Relaxed structures: P21/c ZrO2(111) on P-421m AgYTe2(100)

2 cells of ZrO2(111) on 3 of AgYTe2(100), with [1-10] along [010]; the film is strained by +4.8% and −4.7% in the plane and +0.2% along its normal. The learned potential PET-MAD placed the film on the substrate, for up to three pairs of terminations. DFT then relaxed up to 6 Å on each side of the interface, with the rest of the substrate held and the rest of the film rigid, and the same atoms of each slab alone.

The interface (21 Ag, 112 O, 42 Te, 21 Y and 56 Zr atoms), relaxed in r2SCAN+rVV10:
252
Lattice="0 7.1244 0 -13.9011 0 0 0 0 60.48" pbc="T T F"
Te -10.379 2.335 7.923
Te -5.745 2.335 7.923
Te -1.112 2.335 7.923
Y -12.708 3.375 9.515
Y -8.074 3.375 9.515
Y -3.441 3.375 9.515
Ag -10.1 0.658 10.043
Ag -5.466 0.658 10.043
Ag -0.832 0.658 10.043
Te -10.389 5.102 10.857
Te -5.755 5.102 10.857
Te -1.122 5.102 10.857
Te -12.605 1.523 11.816
Te -7.971 1.523 11.816
Te -3.338 1.523 11.816
Ag -9.312 3.663 13.174
Ag -4.678 3.663 13.174
Ag -0.044 3.663 13.174
Y -10.242 7.074 13.173
Y -5.608 7.074 13.173
Y -0.974 7.074 13.173
Te -12.577 5.682 14.601
Te -7.944 5.682 14.601
Te -3.31 5.682 14.601
Te -10.591 2.12 15.279
Te -5.958 2.12 15.279
Te -1.324 2.12 15.279
Ag -9.267 0 16.721
Ag -4.634 0 16.721
Ag 0 0 16.721
Y -12.964 3.562 16.721
Y -8.33 3.562 16.721
Y -3.696 3.562 16.721
Te -10.591 5.004 18.163
Te -5.958 5.004 18.163
Te -1.324 5.004 18.163
Te -12.577 1.442 18.841
Te -7.944 1.442 18.841
Te -3.31 1.442 18.841
Y -10.205 0 20.283
Y -5.571 0 20.283
Y -0.937 0 20.283
Ag -9.267 3.562 20.283
Ag -4.634 3.562 20.283
Ag 0 3.562 20.283
Te -12.577 5.682 21.725
Te -7.944 5.682 21.725
Te -3.31 5.682 21.725
Te -10.591 2.12 22.403
Te -5.958 2.12 22.403
Te -1.324 2.12 22.403
Ag -9.267 0 23.846
Ag -4.634 0 23.846
Ag 0 0 23.846
Y -12.964 3.562 23.846
Y -8.33 3.562 23.846
Y -3.696 3.562 23.846
Te -10.591 5.004 25.288
Te -5.958 5.004 25.288
Te -1.324 5.004 25.288
Te -12.577 1.442 25.966
Te -7.944 1.442 25.966
Te -3.31 1.442 25.966
Ag -0.031 3.493 27.302
Y -10.235 0.062 27.407
Ag -4.875 3.301 27.417
Ag -9.339 3.468 27.379
Y -0.987 7.079 27.426
Y -5.534 7.076 27.484
Te -3.25 5.333 28.563
Te -12.562 5.583 28.641
Te -7.968 5.596 28.802
Te -1.13 2.142 29.624
Te -5.851 1.997 29.796
Te -10.393 2.479 29.884
Ag -9.402 0.008 30.519
Ag -3.937 0.084 30.453
Ag -13.241 0.404 30.637
Y -12.954 3.854 31.196
Y -3.441 3.21 31.281
Y -8.199 4.122 31.609
Te -5.503 5.295 31.854
Te -1.551 5.639 31.94
Te -11.429 6.33 32.277
O -2.988 2.392 33.324
O -7.782 2.826 33.264
O -13.272 3.525 33.291
O -9.038 5.071 33.508
O -7.093 0.223 33.675
O -0.671 0.962 33.982
O -10.411 1.635 34.021
Zr -2.499 0.377 34.2
Zr -9.036 7.026 34.335
O -3.496 5.57 34.393
Zr -9.45 3.284 34.518
Zr -2.261 3.997 34.503
Zr -6.403 1.962 34.613
Zr -5.724 5.873 34.647
Zr -12.89 1.953 34.652
Zr -13.013 5.266 34.674
O -4.753 0.656 34.947
O -5.732 3.824 35.104
O -11.488 3.989 35.103
O -12.485 0.008 35.182
O -1.055 5.522 35.381
O -8.229 1.802 35.553
O -0.505 2.919 35.716
O -7.528 6.057 35.705
O -9.984 6.736 36.123
O -3.115 3.369 36.179
O -2.411 0.559 36.298
O -9.294 3.943 36.478
O -11.864 1.987 36.602
O -4.932 5.702 36.653
O -5.931 1.917 36.861
O -12.809 5.357 36.898
Zr -11.729 0.032 37.162
Zr -4.394 0.408 37.245
Zr -4.904 3.73 37.164
Zr -11.332 3.833 37.28
Zr -1.553 2.248 37.4
Zr -8.514 5.744 37.434
Zr -1.143 6.016 37.465
Zr -8.088 2.421 37.565
O -0.121 0.68 37.799
O -7.029 4.236 37.874
O -8.14 0.476 38.097
O -1.225 4.088 38.106
O -3.578 2.131 38.286
O -10.527 5.638 38.311
O -2.894 6.417 38.483
O -9.864 2.77 38.55
O -12.373 3.511 38.992
O -5.422 7.073 38.992
O -11.686 0.678 39.228
O -4.735 4.241 39.228
O -7.146 2.295 39.462
O -0.196 5.857 39.462
O -1.268 2.107 39.679
O -8.218 5.669 39.679
Zr -7.172 0.342 40.024
Zr -0.221 3.904 40.024
Zr -13.693 0.587 40.105
Zr -6.742 4.15 40.105
Zr -10.887 2.432 40.271
Zr -3.937 5.995 40.271
Zr -3.508 2.679 40.351
Zr -10.458 6.241 40.351
O -9.408 0.913 40.695
O -2.458 4.475 40.695
O -3.533 0.724 40.912
O -10.484 4.287 40.912
O -12.895 2.337 41.149
O -5.944 5.9 41.149
O -5.258 3.067 41.384
O -12.208 6.63 41.384
O -0.847 0.185 41.836
O -7.798 3.747 41.836
O -7.11 0.914 42.073
O -0.16 4.477 42.073
O -2.571 2.531 42.307
O -9.522 6.093 42.307
O -10.594 2.343 42.524
O -3.643 5.905 42.524
Zr -2.597 0.578 42.869
Zr -9.117 0.823 42.95
Zr -9.547 4.14 42.869
Zr -2.167 4.386 42.95
Zr -6.312 2.668 43.115
Zr -13.263 6.231 43.115
Zr -12.834 2.915 43.196
Zr -5.883 6.477 43.196
O -4.833 1.149 43.54
O -11.784 4.711 43.54
O -12.859 0.96 43.757
O -5.908 4.523 43.757
O -8.319 2.573 43.994
O -1.369 6.136 43.994
O -0.682 3.303 44.229
O -7.633 6.866 44.229
O -10.173 0.421 44.681
O -3.222 3.983 44.681
O -2.535 1.15 44.918
O -9.486 4.713 44.918
O -11.897 2.767 45.152
O -4.946 6.329 45.152
O -6.019 2.579 45.369
O -12.969 6.141 45.369
Zr -11.923 0.814 45.714
Zr -4.972 4.376 45.714
Zr -4.542 1.059 45.795
Zr -11.493 4.622 45.795
Zr -1.737 2.904 45.96
Zr -8.258 3.151 46.04
Zr -8.687 6.467 45.96
Zr -1.308 6.713 46.04
O -0.258 1.385 46.385
O -7.208 4.947 46.385
O -8.284 1.196 46.602
O -1.333 4.759 46.602
O -3.744 2.809 46.839
O -10.695 6.372 46.839
O -10.008 3.539 47.074
O -3.058 7.102 47.074
O -5.556 0.676 47.54
O -12.507 4.238 47.54
O -11.848 1.385 47.766
O -4.897 4.948 47.766
O -7.355 3.022 47.986
O -0.404 6.584 47.986
O -1.42 2.821 48.214
O -8.37 6.383 48.214
Zr -7.312 1.053 48.511
Zr -0.361 4.616 48.511
Zr -13.858 1.306 48.626
Zr -6.907 4.869 48.626
Zr -11.021 3.093 48.818
Zr -4.071 6.655 48.818
Zr -3.682 3.364 48.932
Zr -10.632 6.926 48.932
O -9.546 1.547 49.219
O -2.595 5.109 49.219
O -3.549 1.38 49.449
O -10.499 4.943 49.449
O -13.015 3.054 49.672
O -6.065 6.617 49.672
O -12.422 0.159 49.864
O -5.471 3.721 49.864
O -0.953 1.068 50.412
O -7.904 4.63 50.412
O -7.247 1.667 50.503
O -0.296 5.229 50.503
O -2.999 3.257 51.01
O -9.95 6.819 51.01
O -10.679 2.983 51.05
O -3.728 6.545 51.05
Zr -2.773 1.221 51.379
Zr -9.043 1.5 51.436
Zr -9.723 4.783 51.379
Zr -2.093 5.062 51.436
Zr -13.042 3.526 51.724
Zr -6.413 3.456 51.667
Zr -13.364 7.018 51.667
Zr -6.091 7.088 51.724
O -5.061 1.674 52.153
O -12.011 5.236 52.153
O -12.796 1.602 52.416
O -8.432 3.273 52.423
O -5.845 5.165 52.416
O -1.481 6.835 52.423
O -7.852 0.285 52.567
O -0.901 3.847 52.567

The strained slab of P21/c ZrO2(111) alone (112 O and 56 Zr atoms), relaxed in r2SCAN+rVV10:
168
Lattice="0 7.1244 0 -13.9011 0 0 0 0 33.6" pbc="T T F"
O -7.553 3.243 7.274
O -0.602 6.806 7.274
O -7.004 0.24 7.417
O -2.635 1.911 7.437
O -0.052 3.802 7.416
O -9.586 5.473 7.437
O -10.315 1.818 7.674
O -3.364 5.38 7.673
Zr -9.314 3.552 8.101
Zr -2.363 7.114 8.101
Zr -9.022 0.073 8.156
Zr -2.071 3.636 8.156
Zr -6.362 2.006 8.391
Zr -13.312 5.568 8.391
Zr -12.666 2.274 8.456
Zr -5.716 5.836 8.456
O -12.394 0.243 8.813
O -4.739 0.502 8.772
O -5.444 3.805 8.813
O -11.689 4.065 8.772
O -8.164 1.856 9.323
O -1.213 5.418 9.323
O -0.561 2.427 9.42
O -7.512 5.989 9.42
O -2.988 3.366 9.975
O -9.939 6.928 9.975
O -2.403 0.458 10.159
O -9.354 4.02 10.159
O -11.872 2.116 10.382
O -4.922 5.679 10.382
O -5.865 1.951 10.6
O -12.816 5.513 10.6
Zr -11.732 0.138 10.898
Zr -4.781 3.701 10.898
Zr -4.394 0.402 11.008
Zr -11.345 3.964 11.008
Zr -1.556 2.199 11.203
Zr -8.507 5.762 11.204
Zr -8.101 2.449 11.316
Zr -1.151 6.011 11.316
O -0.09 0.68 11.613
O -7.04 4.243 11.613
O -8.048 0.482 11.834
O -1.097 4.044 11.834
O -3.569 2.111 12.062
O -10.519 5.673 12.062
O -9.858 2.814 12.285
O -2.907 6.376 12.285
O -12.354 3.52 12.755
O -5.404 7.082 12.755
O -11.667 0.688 12.991
O -4.717 4.25 12.991
O -7.128 2.304 13.225
O -0.177 5.866 13.225
O -1.249 2.116 13.442
O -8.2 5.678 13.442
Zr -7.153 0.351 13.787
Zr -0.203 3.914 13.787
Zr -13.674 0.597 13.868
Zr -6.724 4.159 13.868
Zr -10.869 2.442 14.034
Zr -3.918 6.004 14.034
Zr -3.489 2.688 14.114
Zr -10.44 6.25 14.114
O -9.39 0.922 14.458
O -2.439 4.484 14.458
O -3.515 0.734 14.675
O -10.465 4.296 14.675
O -12.876 2.347 14.912
O -5.926 5.909 14.912
O -5.239 3.077 15.147
O -12.19 6.639 15.147
O -0.829 0.194 15.599
O -7.779 3.756 15.599
O -7.092 0.924 15.836
O -0.141 4.486 15.836
O -2.553 2.54 16.07
O -9.503 6.102 16.07
O -10.575 2.352 16.287
O -3.625 5.914 16.287
Zr -2.578 0.588 16.632
Zr -9.529 4.15 16.632
Zr -9.099 0.833 16.713
Zr -2.149 4.395 16.713
Zr -6.293 2.678 16.878
Zr -13.244 6.24 16.878
Zr -12.815 2.924 16.958
Zr -5.864 6.486 16.958
O -4.815 1.158 17.303
O -11.765 4.72 17.303
O -12.841 0.97 17.52
O -5.89 4.532 17.52
O -8.301 2.583 17.757
O -1.351 6.145 17.757
O -0.664 3.313 17.992
O -7.615 6.875 17.992
O -10.155 0.43 18.444
O -3.204 3.992 18.444
O -2.517 1.16 18.681
O -9.467 4.722 18.681
O -11.879 2.776 18.915
O -4.928 6.338 18.915
O -6 2.588 19.132
O -12.951 6.15 19.132
Zr -11.904 0.824 19.477
Zr -4.954 4.386 19.477
Zr -4.524 1.069 19.558
Zr -11.474 4.631 19.558
Zr -1.718 2.914 19.723
Zr -8.669 6.476 19.723
Zr -8.24 3.16 19.803
Zr -1.289 6.722 19.803
O -0.239 1.394 20.148
O -7.19 4.956 20.148
O -8.265 1.206 20.365
O -1.315 4.768 20.365
O -3.726 2.819 20.602
O -10.677 6.381 20.602
O -9.99 3.549 20.837
O -3.039 7.111 20.837
O -5.538 0.685 21.303
O -12.488 4.247 21.303
O -11.829 1.395 21.529
O -4.878 4.957 21.529
O -7.337 3.031 21.749
O -0.386 6.593 21.749
O -1.402 2.83 21.977
O -8.352 6.392 21.977
Zr -7.294 1.063 22.274
Zr -0.343 4.625 22.274
Zr -13.839 1.316 22.389
Zr -6.889 4.878 22.389
Zr -11.003 3.103 22.581
Zr -4.053 6.665 22.581
Zr -3.663 3.373 22.695
Zr -10.614 6.935 22.695
O -9.528 1.556 22.982
O -2.577 5.118 22.982
O -3.531 1.39 23.212
O -10.481 4.952 23.212
O -12.997 3.064 23.435
O -6.046 6.626 23.435
O -12.404 0.168 23.627
O -5.453 3.731 23.627
O -0.935 1.077 24.175
O -7.885 4.64 24.175
O -7.229 1.676 24.266
O -0.278 5.238 24.266
O -10.66 2.993 24.813
O -2.981 3.266 24.773
O -3.71 6.555 24.813
O -9.931 6.829 24.773
Zr -2.754 1.23 25.142
Zr -9.705 4.792 25.142
Zr -9.025 1.509 25.199
Zr -2.074 5.071 25.199
Zr -6.395 3.465 25.43
Zr -13.346 7.028 25.43
Zr -13.024 3.535 25.487
Zr -6.073 7.098 25.487
O -5.042 1.683 25.916
O -11.993 5.245 25.916
O -12.777 1.612 26.178
O -8.414 3.282 26.186
O -5.827 5.174 26.178
O -1.463 6.845 26.186
O -7.833 0.294 26.33
O -0.883 3.856 26.33
